Relaxed structures from a DFT study of Sc on Cu's site at the intrinsic stacking fault on (111) in Cu (Fm-3m)

They can include metastable forms and reference structures, such as a clean host or a free molecule. Learned potentials proposed many of the starting structures, and made any amorphous part.

A guest at one site (Cu131Sc), relaxed in r2SCAN:
132
Lattice="7.5852 -4.3793 0 0 8.7586 0 0 0 22.7193" pbc="T T T"
Cu 7.584 -2.919 2.047
Cu 3.79 -0.728 2.045
Cu 2.529 1.46 2.047
Cu 1.264 3.647 2.045
Cu 6.323 3.651 2.045
Cu 1.264 8.028 2.047
Cu 5.056 -2.919 2.05
Cu 6.32 -0.729 2.05
Cu 5.058 1.46 2.05
Cu 3.793 3.65 2.05
Cu 0 5.838 2.05
Cu 2.529 5.838 2.05
Cu 6.319 -3.647 4.105
Cu 5.047 -1.454 4.101
Cu 7.583 -1.459 4.105
Cu 1.264 0.73 4.097
Cu 3.794 0.732 4.105
Cu 6.321 0.73 4.114
Cu 2.531 2.92 4.105
Cu 5.067 2.925 4.101
Cu 1.264 5.098 4.101
Cu 3.793 5.109 4.114
Cu 0.001 7.296 4.105
Cu 2.527 7.296 4.105
Cu 6.298 -2.176 6.142
Cu 3.816 2.203 6.142
Cu 1.264 6.542 6.142
Cu 3.784 -2.185 6.177
Cu -0.001 0 6.15
Cu 2.529 0 6.15
Cu 5.048 0.005 6.177
Cu 1.264 2.19 6.15
Cu 6.33 2.194 6.177
Cu -0.001 4.369 6.177
Cu 2.529 4.369 6.177
Cu 5.065 4.385 6.177
Cu 5.038 -2.902 8.232
Cu 7.545 -2.896 8.169
Cu 6.296 -0.722 8.232
Cu 2.569 1.483 8.169
Cu 5.076 1.477 8.232
Cu 3.817 3.657 8.232
Cu 0.006 5.814 8.232
Cu 2.522 5.814 8.232
Cu 1.264 7.982 8.169
Cu 3.764 -0.713 8.256
Cu 1.264 3.616 8.256
Cu 6.35 3.666 8.256
Cu 5.04 -1.45 10.319
Cu 7.527 -1.406 10.317
Sc 1.264 0.73 10.329
Cu 6.321 0.73 10.317
Cu 3.868 0.753 10.317
Cu 7.567 2.842 10.317
Cu 5.074 2.929 10.319
Cu 2.586 2.974 10.317
Cu 1.264 5.09 10.319
Cu 3.793 5.109 10.317
Cu 6.245 5.132 10.317
Cu 2.546 7.222 10.317
Cu 5.037 -2.906 12.41
Cu 3.764 -0.714 12.392
Cu 6.299 -0.72 12.41
Cu 5.076 1.473 12.41
Cu 1.264 3.617 12.392
Cu 3.814 3.659 12.41
Cu 6.349 3.666 12.392
Cu 0.002 5.815 12.41
Cu 2.526 5.815 12.41
Cu 7.538 -2.892 12.471
Cu 2.576 1.487 12.471
Cu 1.264 7.974 12.471
Cu 5.057 -1.46 14.472
Cu 7.584 -1.445 14.494
Cu 1.264 0.73 14.485
Cu 3.806 0.723 14.494
Cu 6.321 0.73 14.477
Cu 2.529 2.934 14.494
Cu 5.056 2.919 14.472
Cu 7.573 2.912 14.494
Cu 1.264 5.11 14.472
Cu 3.793 5.109 14.477
Cu 6.308 5.103 14.494
Cu 2.541 7.291 14.494
Cu 3.798 -2.192 16.542
Cu 6.322 -2.19 16.538
Cu 0 0 16.54
Cu 2.529 0 16.54
Cu 5.061 -0.004 16.542
Cu 1.264 2.19 16.54
Cu 3.792 2.189 16.538
Cu 6.315 2.188 16.542
Cu 0.001 4.385 16.542
Cu 2.527 4.385 16.542
Cu 5.052 4.375 16.542
Cu 1.264 6.57 16.538
Cu 5.058 -2.921 18.598
Cu 1.264 -0.73 18.597
Cu 3.793 -0.73 18.595
Cu 6.323 -0.731 18.598
Cu 0 1.46 18.597
Cu 2.529 1.46 18.597
Cu 5.055 1.459 18.598
Cu 1.264 3.649 18.595
Cu 3.791 3.649 18.598
Cu 6.321 3.649 18.595
Cu 0 5.841 18.598
Cu 2.529 5.841 18.598
Cu 2.529 -1.459 20.654
Cu 5.056 -1.459 20.655
Cu 1.264 0.73 20.651
Cu 3.793 0.729 20.654
Cu 6.321 0.73 20.653
Cu 0.001 2.92 20.654
Cu 2.528 2.92 20.654
Cu 5.057 2.92 20.655
Cu 7.584 2.92 20.654
Cu 1.264 5.109 20.655
Cu 3.793 5.109 20.653
Cu 6.321 5.108 20.654
Cu 6.321 -2.19 22.71
Cu 0.001 0.001 22.709
Cu 2.527 0.001 22.709
Cu 5.057 0.001 22.712
Cu 7.584 0 22.712
Cu 1.264 2.188 22.709
Cu 3.792 2.19 22.71
Cu 6.322 2.189 22.712
Cu 2.529 4.379 22.712
Cu 5.057 4.38 22.712
Cu 1.264 6.569 22.71
Cu 3.792 6.568 22.712

A guest at one site (Cu131Sc), relaxed in r2SCAN:
132
Lattice="7.5852 -4.3793 0 0 8.7586 0 0 0 22.7193" pbc="T T T"
Cu 5.057 -2.92 2.048
Cu 7.584 -2.918 2.041
Cu 3.792 -0.732 2.041
Cu 6.311 -0.724 2.037
Cu 2.528 1.46 2.035
Cu 5.058 1.462 2.041
Cu 1.262 3.65 2.041
Cu 3.795 3.65 2.041
Cu 6.331 3.655 2.037
Cu 0 5.839 2.048
Cu 2.528 5.827 2.037
Cu 1.265 8.026 2.041
Cu 6.328 -3.644 4.111
Cu 5.049 -1.456 4.111
Cu 7.562 -1.446 4.079
Cu 1.264 0.73 4.088
Cu 3.793 0.73 4.088
Cu 6.314 0.735 4.111
Cu 2.528 2.92 4.088
Cu 5.08 2.933 4.079
Cu 1.263 5.101 4.111
Cu 3.794 5.101 4.111
Cu 0.008 7.302 4.111
Cu 2.528 7.272 4.079
Cu 2.528 -0.047 6.108
Cu 1.223 2.213 6.108
Cu 3.833 2.213 6.108
Cu 6.305 -2.176 6.17
Cu 0.022 0.012 6.186
Cu 5.035 0.012 6.186
Cu 7.565 0.007 6.17
Cu 6.337 2.203 6.17
Cu 2.528 4.354 6.186
Cu 5.077 4.386 6.17
Cu 1.268 6.548 6.17
Cu 3.789 6.548 6.17
Cu 5.057 -2.92 8.248
Cu 0 5.839 8.248
Cu 7.512 -2.918 8.25
Cu 3.828 -0.794 8.25
Cu 6.32 -0.729 8.251
Sc 2.528 1.46 8.262
Cu 5.13 1.461 8.25
Cu 6.322 3.65 8.251
Cu 1.226 3.712 8.25
Cu 3.831 3.712 8.25
Cu 2.528 5.838 8.251
Cu 1.229 7.964 8.25
Cu 5.074 -1.47 10.334
Cu 2.528 -1.435 10.326
Cu 6.338 0.72 10.334
Cu 0.022 2.907 10.326
Cu 5.035 2.907 10.326
Cu 7.568 2.91 10.334
Cu 1.264 5.129 10.334
Cu 3.792 5.129 10.334
Cu 6.304 5.099 10.334
Cu 1.215 0.701 10.397
Cu 3.842 0.701 10.397
Cu 2.528 2.977 10.397
Cu 5.057 -2.92 12.408
Cu 7.572 -2.911 12.428
Cu 3.791 -0.745 12.428
Cu 6.316 -0.727 12.404
Cu 2.528 1.46 12.413
Cu 5.07 1.468 12.428
Cu 1.25 3.656 12.428
Cu 3.807 3.656 12.428
Cu 6.326 3.652 12.404
Cu 0 5.839 12.408
Cu 2.528 5.834 12.404
Cu 1.265 8.013 12.428
Cu 5.06 -1.462 14.477
Cu 7.582 -1.458 14.48
Cu 1.264 0.73 14.475
Cu 3.792 0.73 14.475
Cu 6.324 0.728 14.477
Cu 2.528 2.919 14.475
Cu 5.06 2.921 14.48
Cu 7.582 2.917 14.477
Cu 1.264 5.113 14.477
Cu 3.793 5.113 14.477
Cu 6.317 5.108 14.477
Cu 2.528 7.295 14.48
Cu 3.793 -2.189 16.535
Cu 6.322 -2.191 16.535
Cu -0.001 0 16.53
Cu 2.528 0 16.532
Cu 5.057 0 16.53
Cu 1.264 2.19 16.532
Cu 3.792 2.19 16.532
Cu 6.32 2.189 16.535
Cu 0.001 4.379 16.535
Cu 2.528 4.38 16.53
Cu 5.056 4.379 16.535
Cu 1.264 6.57 16.535
Cu 5.057 -2.92 18.59
Cu 1.263 -0.729 18.59
Cu 3.793 -0.729 18.59
Cu 6.321 -0.73 18.591
Cu 0 1.459 18.59
Cu 2.528 1.46 18.586
Cu 5.057 1.459 18.59
Cu 1.265 3.65 18.59
Cu 3.792 3.65 18.59
Cu 6.321 3.65 18.591
Cu 0 5.839 18.59
Cu 2.528 5.839 18.591
Cu 6.321 -3.649 20.648
Cu 2.528 -1.459 20.645
Cu 5.056 -1.46 20.648
Cu 1.266 0.731 20.644
Cu 3.791 0.731 20.644
Cu 6.321 0.731 20.648
Cu 0 2.919 20.645
Cu 2.528 2.918 20.644
Cu 5.057 2.919 20.645
Cu 1.263 5.109 20.648
Cu 3.793 5.109 20.648
Cu 0 7.298 20.648
Cu 3.792 -2.19 22.705
Cu 6.32 -2.189 22.705
Cu 0.003 0.002 22.7
Cu 2.528 -0.001 22.703
Cu 5.054 0.002 22.7
Cu 1.263 2.19 22.703
Cu 3.793 2.19 22.703
Cu 6.321 2.19 22.705
Cu -0.001 4.379 22.705
Cu 2.528 4.376 22.7
Cu 5.057 4.379 22.705
Cu 1.264 6.568 22.705

A guest at one site (Cu131Sc), relaxed in r2SCAN:
132
Lattice="7.5852 -4.3793 0 0 8.7586 0 0 0 22.7193" pbc="T T T"
Cu 5.033 -2.906 2.013
Cu 1.265 -0.73 2.022
Cu 3.786 -0.724 2.047
Cu 6.32 -0.739 2.047
Cu 0 1.461 2.022
Cu 2.552 1.474 2.013
Cu 5.065 1.463 2.047
Cu 1.265 3.641 2.047
Cu 6.32 3.649 2.022
Cu 3.8 3.655 2.047
Cu 0 5.811 2.013
Cu 2.52 5.842 2.047
Cu 6.279 -3.625 4.04
Cu 1.307 0.754 4.04
Cu 0 7.25 4.04
Cu 5.037 -1.452 4.106
Cu 2.506 -1.447 4.122
Cu 3.809 0.744 4.106
Cu 6.324 0.709 4.106
Cu 0 2.894 4.122
Cu 2.549 2.927 4.106
Cu 5.079 2.932 4.122
Cu 1.261 5.088 4.106
Cu 3.776 5.123 4.106
Cu 3.792 -2.19 6.188
Cu 6.284 -2.126 6.188
Sc 0 0 6.187
Cu 2.602 0 6.188
Cu 5.057 0 6.187
Cu 6.284 2.126 6.188
Cu 3.793 2.19 6.188
Cu 1.301 2.253 6.188
Cu 0 4.379 6.188
Cu 2.528 4.379 6.187
Cu 4.983 4.38 6.188
Cu 1.301 6.505 6.188
Cu 5.078 -2.932 8.253
Cu 1.307 -0.755 8.332
Cu 3.809 -0.743 8.267
Cu 6.324 -0.708 8.267
Cu 2.507 1.447 8.253
Cu 0 1.509 8.332
Cu 5.037 1.452 8.267
Cu 3.776 3.636 8.267
Cu 6.278 3.625 8.332
Cu 1.261 3.671 8.267
Cu 2.549 5.831 8.267
Cu 0 5.864 8.253
Cu 5.065 -1.462 10.331
Cu 3.786 0.724 10.331
Cu 6.319 0.738 10.331
Cu 2.52 2.917 10.331
Cu 1.266 5.117 10.331
Cu 3.799 5.103 10.331
Cu 6.321 -3.649 10.353
Cu 2.552 -1.473 10.363
Cu 1.264 0.73 10.353
Cu 0 2.947 10.363
Cu 5.033 2.906 10.363
Cu 0 7.299 10.353
Cu 5.053 -2.917 12.408
Cu 1.266 -0.731 12.412
Cu 3.797 -0.727 12.411
Cu 6.316 -0.727 12.411
Cu 0 1.462 12.412
Cu 2.532 1.462 12.408
Cu 5.057 1.454 12.411
Cu 6.319 3.648 12.412
Cu 1.269 3.652 12.411
Cu 3.788 3.652 12.411
Cu 0 5.835 12.408
Cu 2.528 5.834 12.411
Cu 6.32 -3.649 14.469
Cu 2.529 -1.46 14.469
Cu 5.058 -1.46 14.472
Cu 1.265 0.73 14.469
Cu 3.792 0.729 14.472
Cu 6.321 0.731 14.472
Cu 0 2.921 14.469
Cu 2.528 2.919 14.472
Cu 5.056 2.919 14.469
Cu 1.264 5.11 14.472
Cu 3.793 5.109 14.472
Cu 0 7.298 14.469
Cu 3.793 -2.19 16.528
Cu 6.322 -2.189 16.526
Cu 0 0 16.522
Cu 2.528 -0.001 16.526
Cu 5.057 0 16.526
Cu 1.263 2.19 16.526
Cu 3.792 2.19 16.528
Cu 6.32 2.19 16.526
Cu 0 4.38 16.528
Cu 2.528 4.379 16.526
Cu 5.057 4.378 16.526
Cu 1.265 6.569 16.526
Cu 5.057 -2.92 18.581
Cu 1.263 -0.729 18.581
Cu 3.793 -0.729 18.584
Cu 6.32 -0.73 18.584
Cu 0 1.458 18.581
Cu 2.528 1.46 18.581
Cu 5.057 1.459 18.584
Cu 1.265 3.649 18.584
Cu 3.792 3.65 18.584
Cu 6.323 3.65 18.581
Cu 0 5.839 18.581
Cu 2.528 5.838 18.584
Cu 6.32 -3.649 20.638
Cu 2.525 -1.458 20.635
Cu 5.056 -1.46 20.641
Cu 1.265 0.73 20.638
Cu 3.793 0.73 20.641
Cu 6.321 0.729 20.641
Cu 0 2.916 20.635
Cu 2.529 2.92 20.641
Cu 5.06 2.921 20.635
Cu 1.264 5.108 20.641
Cu 3.792 5.11 20.641
Cu 0 7.298 20.638
Cu 3.782 -2.183 22.691
Cu 6.318 -2.189 22.696
Cu 0 0 22.689
Cu 2.53 0.002 22.696
Cu 5.057 0 22.703
Cu 1.267 2.19 22.696
Cu 3.803 2.196 22.691
Cu 6.322 2.187 22.696
Cu 0 4.367 22.691
Cu 2.528 4.379 22.703
Cu 5.055 4.381 22.696
Cu 1.263 6.566 22.696

A guest at one site (Cu131Sc), relaxed in r2SCAN:
132
Lattice="7.5852 -4.3793 0 0 8.7586 0 0 0 22.7193" pbc="T T T"
Cu 5.057 -2.92 2.059
Cu 7.512 -2.919 2.059
Cu 3.829 -0.793 2.059
Cu 6.321 -0.73 2.059
Sc 2.528 1.46 2.059
Cu 5.13 1.46 2.059
Cu 6.321 3.649 2.059
Cu 1.227 3.713 2.059
Cu 3.829 3.713 2.059
Cu 0 5.839 2.059
Cu 2.528 5.839 2.059
Cu 1.228 7.965 2.059
Cu 5.077 -1.467 4.14
Cu 2.528 -1.435 4.125
Cu 6.338 0.716 4.14
Cu 0.022 2.907 4.125
Cu 5.035 2.907 4.125
Cu 7.565 2.912 4.14
Cu 1.268 5.13 4.14
Cu 3.789 5.13 4.14
Cu 6.304 5.096 4.14
Cu 1.222 0.706 4.206
Cu 3.835 0.706 4.206
Cu 2.528 2.968 4.206
Cu 3.794 -2.181 6.199
Cu 6.328 -2.195 6.199
Cu 2.528 -0.001 6.224
Cu 5.081 -0.014 6.233
Cu 1.263 2.19 6.224
Cu 3.793 2.19 6.224
Cu 6.314 2.184 6.199
Cu 0.008 4.376 6.199
Cu 2.528 4.407 6.233
Cu 5.049 4.376 6.199
Cu 7.561 4.366 6.233
Cu 1.263 6.578 6.199
Cu 5.057 -2.92 8.262
Cu 7.583 -2.922 8.269
Cu 3.795 -0.73 8.269
Cu 6.332 -0.736 8.274
Cu 2.528 1.46 8.275
Cu 5.058 1.458 8.269
Cu 6.31 3.643 8.274
Cu 1.265 3.652 8.269
Cu 3.792 3.652 8.269
Cu 0 5.839 8.262
Cu 2.528 5.851 8.274
Cu 1.262 8.028 8.269
Cu 6.321 -3.65 10.327
Cu 2.528 -1.456 10.333
Cu 5.057 -1.46 10.327
Cu 1.263 0.729 10.329
Cu 3.794 0.729 10.329
Cu 6.321 0.729 10.327
Cu 0.003 2.918 10.333
Cu 2.528 2.921 10.329
Cu 5.053 2.918 10.333
Cu 1.264 5.11 10.327
Cu 3.792 5.11 10.327
Cu 0 7.299 10.327
Cu 5.057 -2.92 12.393
Cu 7.584 -2.921 12.397
Cu 3.794 -0.73 12.397
Cu 6.322 -0.73 12.396
Cu 2.528 1.46 12.392
Cu 5.058 1.458 12.397
Cu 6.32 3.649 12.396
Cu 1.265 3.651 12.397
Cu 3.792 3.651 12.397
Cu 0 5.839 12.393
Cu 2.528 5.84 12.396
Cu 1.262 8.029 12.397
Cu 6.32 -3.649 14.456
Cu 2.528 -1.459 14.455
Cu 5.057 -1.461 14.456
Cu 1.266 0.731 14.454
Cu 3.791 0.731 14.454
Cu 6.322 0.73 14.456
Cu 0.001 2.919 14.455
Cu 2.528 2.918 14.454
Cu 5.056 2.919 14.455
Cu 1.263 5.11 14.456
Cu 3.793 5.11 14.456
Cu 0 7.298 14.456
Cu 3.792 -2.19 16.513
Cu 6.321 -2.189 16.513
Cu 0.003 0.002 16.507
Cu 2.528 -0.001 16.511
Cu 5.054 0.002 16.507
Cu 1.263 2.19 16.511
Cu 3.793 2.19 16.511
Cu 6.321 2.19 16.513
Cu -0.001 4.379 16.513
Cu 2.528 4.376 16.507
Cu 5.057 4.379 16.513
Cu 1.264 6.568 16.513
Cu 5.057 -2.92 18.575
Cu 7.583 -2.918 18.568
Cu 3.792 -0.732 18.568
Cu 6.31 -0.724 18.563
Cu 2.528 1.46 18.561
Cu 5.058 1.462 18.568
Cu 1.262 3.65 18.568
Cu 3.795 3.65 18.568
Cu 6.332 3.655 18.563
Cu 0 5.839 18.575
Cu 2.528 5.827 18.563
Cu 1.265 8.026 18.568
Cu 6.328 -3.644 20.638
Cu 5.048 -1.456 20.638
Cu 7.561 -1.446 20.605
Cu 1.263 0.729 20.614
Cu 3.793 0.729 20.614
Cu 6.314 0.735 20.638
Cu 2.528 2.92 20.614
Cu 5.081 2.933 20.605
Cu 1.263 5.1 20.638
Cu 3.794 5.1 20.638
Cu 0.008 7.302 20.638
Cu 2.528 7.271 20.605
Cu 2.528 -0.049 22.632
Cu 1.222 2.214 22.632
Cu 3.835 2.214 22.632
Cu 6.304 -2.176 22.698
Cu 0.022 0.013 22.713
Cu 5.035 0.013 22.713
Cu 7.565 0.008 22.698
Cu 6.338 2.203 22.698
Cu 2.528 4.354 22.713
Cu 5.077 4.387 22.698
Cu 1.268 6.548 22.698
Cu 3.789 6.548 22.698

A guest at one site (Cu131Sc), relaxed in r2SCAN:
132
Lattice="7.5852 -4.3793 0 0 8.7586 0 0 0 22.7193" pbc="T T T"
Cu 5.079 -2.932 2.061
Cu 1.306 -0.754 2.142
Cu 3.809 -0.743 2.076
Cu 6.324 -0.709 2.076
Cu 2.507 1.447 2.061
Cu 0 1.508 2.142
Cu 5.037 1.452 2.076
Cu 3.776 3.636 2.076
Cu 6.279 3.625 2.142
Cu 1.261 3.671 2.076
Cu 2.548 5.832 2.076
Cu 0 5.864 2.061
Cu 5.065 -1.463 4.135
Cu 3.786 0.724 4.135
Cu 6.32 0.739 4.135
Cu 2.52 2.916 4.135
Cu 1.266 5.118 4.135
Cu 3.8 5.104 4.135
Cu 6.32 -3.649 4.16
Cu 2.552 -1.474 4.169
Cu 1.265 0.73 4.16
Cu 0 2.947 4.169
Cu 5.033 2.906 4.169
Cu 0 7.298 4.16
Cu 3.803 -2.196 6.21
Cu 6.322 -2.187 6.206
Cu 0 0 6.212
Cu 2.53 -0.002 6.206
Cu 5.057 0 6.199
Cu 1.263 2.192 6.206
Cu 3.782 2.184 6.21
Cu 6.318 2.189 6.206
Cu 0 4.391 6.21
Cu 2.528 4.379 6.199
Cu 5.055 4.377 6.206
Cu 1.267 6.568 6.206
Cu 5.06 -2.921 8.265
Cu 1.265 -0.73 8.262
Cu 3.793 -0.73 8.26
Cu 6.321 -0.729 8.26
Cu 0 1.461 8.262
Cu 2.526 1.458 8.265
Cu 5.056 1.46 8.26
Cu 1.264 3.65 8.26
Cu 3.792 3.649 8.26
Cu 6.32 3.649 8.262
Cu 0 5.842 8.265
Cu 2.529 5.839 8.26
Cu 6.322 -3.65 10.323
Cu 2.529 -1.46 10.323
Cu 5.057 -1.459 10.321
Cu 1.263 0.729 10.323
Cu 3.793 0.729 10.321
Cu 6.32 0.73 10.321
Cu 0 2.92 10.323
Cu 2.528 2.92 10.321
Cu 5.056 2.919 10.323
Cu 1.265 5.109 10.321
Cu 3.792 5.108 10.321
Cu 0 7.3 10.323
Cu 5.056 -2.919 12.386
Cu 1.263 -0.729 12.387
Cu 3.793 -0.729 12.389
Cu 6.32 -0.73 12.389
Cu 0 1.459 12.387
Cu 2.529 1.46 12.386
Cu 5.057 1.459 12.389
Cu 1.265 3.65 12.389
Cu 3.792 3.65 12.389
Cu 6.322 3.65 12.387
Cu 0 5.839 12.386
Cu 2.528 5.838 12.389
Cu 6.32 -3.649 14.447
Cu 2.526 -1.458 14.445
Cu 5.056 -1.46 14.45
Cu 1.265 0.73 14.447
Cu 3.793 0.73 14.45
Cu 6.321 0.729 14.45
Cu 0 2.916 14.445
Cu 2.529 2.92 14.45
Cu 5.06 2.921 14.445
Cu 1.264 5.109 14.45
Cu 3.792 5.11 14.45
Cu 0 7.298 14.447
Cu 3.782 -2.184 16.499
Cu 6.318 -2.189 16.504
Cu 0 0 16.497
Cu 2.53 0.002 16.504
Cu 5.057 0 16.511
Cu 1.267 2.19 16.504
Cu 3.803 2.196 16.499
Cu 6.322 2.187 16.504
Cu 0 4.367 16.499
Cu 2.528 4.379 16.511
Cu 5.055 4.381 16.504
Cu 1.263 6.566 16.504
Cu 5.033 -2.906 18.541
Cu 1.265 -0.73 18.55
Cu 0 1.461 18.55
Cu 2.552 1.474 18.541
Cu 6.32 3.649 18.55
Cu 0 5.811 18.541
Cu 3.786 -0.724 18.574
Cu 6.32 -0.739 18.574
Cu 5.065 1.463 18.574
Cu 1.266 3.641 18.574
Cu 3.8 3.655 18.574
Cu 2.52 5.842 18.574
Cu 6.279 -3.625 20.567
Cu 5.037 -1.452 20.633
Cu 2.507 -1.447 20.648
Cu 3.809 0.743 20.633
Cu 6.324 0.709 20.633
Cu 1.306 0.754 20.567
Cu 0 2.894 20.648
Cu 2.548 2.927 20.633
Cu 5.079 2.932 20.648
Cu 1.261 5.088 20.633
Cu 3.776 5.123 20.633
Cu 0 7.25 20.567
Cu 3.793 -2.19 22.714
Cu 6.284 -2.126 22.714
Sc 0 0 22.714
Cu 2.602 0 22.714
Cu 5.057 0 22.714
Cu 6.284 2.126 22.714
Cu 3.793 2.19 22.714
Cu 1.301 2.253 22.714
Cu 0 4.379 22.714
Cu 2.528 4.379 22.714
Cu 4.983 4.379 22.714
Cu 1.301 6.505 22.714
